Ti3VC2As2 (P3m1)

Ti3VC2As2 was built from Ti3VC2Sb2 (P3m1; itself a constructed crystal) by replacing Sb by As.

r2SCAN: meta-GGA DFT (our DFT code), gave the structure
PBEsol: plane-wave DFT (our DFT code), relaxed for itself

Computing times, on virtual CPUs of a shared AMD EPYC server
Method | k-points | One run
r2SCAN (our DFT code) | 12×12×3 | 52 s on 1 CPU
PBEsol (our DFT code) | 12×12×3 | 31 s on 1 CPU
MS1 (VASP) | 12×12×3 | not given
r2SCAN+D3(BJ)+SOC (our DFT code) | 12×12×3 | 2.3 min on 1 CPU
HSE06 (our DFT code) | 10×10×3 | 55 s on 4 CPUs
HSE12 (our DFT code) | 10×10×3 | 59 s on 4 CPUs
One run is the wall time to compute the 8-atom cell from scratch, at fixed geometry with those k-points, plus any analysis of its bands, orbitals and charges, which differs between methods.

The formation energy's elemental references include diamond-cubic C. The resistivity is only the part that phonons cause in a perfect, ordered crystal, by the Boltzmann equation with harmonic phonons and no thermal expansion. In tests, half of 74 compounds measured 1.1 to 2 times r2SCAN's value, or 1.2 to 2.1 times PBEsol's, in part from their defects. A quarter measured more, carbides often several times as much, and a few about a third less than was computed. With a mean free path under about 3 nm a real metal's resistivity begins to saturate. That is left out, and may be why PBEsol puts titanium's and vanadium's about 25% high. Vanadium's is 60% high in r2SCAN, which makes its coupling too strong. The mean over directions is the inverse of the mean conductivity, and is near a polycrystal's value.

Method | Formation energy (eV/atom) | Volume per atom (Å³) | Resistivity from phonons at 300 K (mean over directions), in μΩ cm | Bulk modulus (GPa)
r2SCAN | −0.960 | 12.85 | 67.9 | n/a
PBEsol | −0.912 | 12.53 | 45.1 | 190

It has no band gap in r2SCAN, and the states at the Fermi level are mainly Ti d and V d. It has none in HSE06 or HSE12 either.

At 0 K, r2SCAN finds no imaginary vibration in a supercell of 400 atoms.

{"space_group": "P3m1 (No. 156)", "abc_angstrom": [3.177, 3.177, 11.766], "angles": [90, 90, 120], "sites": [["C", "1c", 0.6667, 0.3333, 0.4269], ["C", "1c", 0.6667, 0.3333, 0.9185], ["Ti", "1a", 0, 0, 0.0131], ["Ti", "1a", 0, 0, 0.3304], ["Ti", "1b", 0.3333, 0.6667, 0.524], ["V", "1b", 0.3333, 0.6667, 0.831], ["As", "1a", 0, 0, 0.6834], ["As", "1b", 0.3333, 0.6667, 0.1725]]}